Relaxed surfaces of GeHf2Te2 (P63/mmc)

Miller indices refer to the conventional cell with roughly a = 3.8 Å, c = 20.4 Å. A slab's termination, or an adsorbate's site, needn't be the most stable one. Unless it was free, the lattice is the bulk crystal's, which may come from another functional.

A (0001) slab (2 Ge, 4 Hf and 4 Te atoms), relaxed in r2SCAN+D4:
10
Lattice="3.9064 0 0 -1.9532 3.3831 0 0 0 31.7886" pbc="T T F"
Te 0 2.255 7.492
Hf 0 0 9.237
Ge 1.953 1.128 10.878
Hf 0 0 12.511
Te 0 2.255 14.26
Te 1.953 1.128 17.528
Hf 0 0 19.277
Ge 0 2.255 20.91
Hf 0 0 22.551
Te 1.953 1.128 24.297
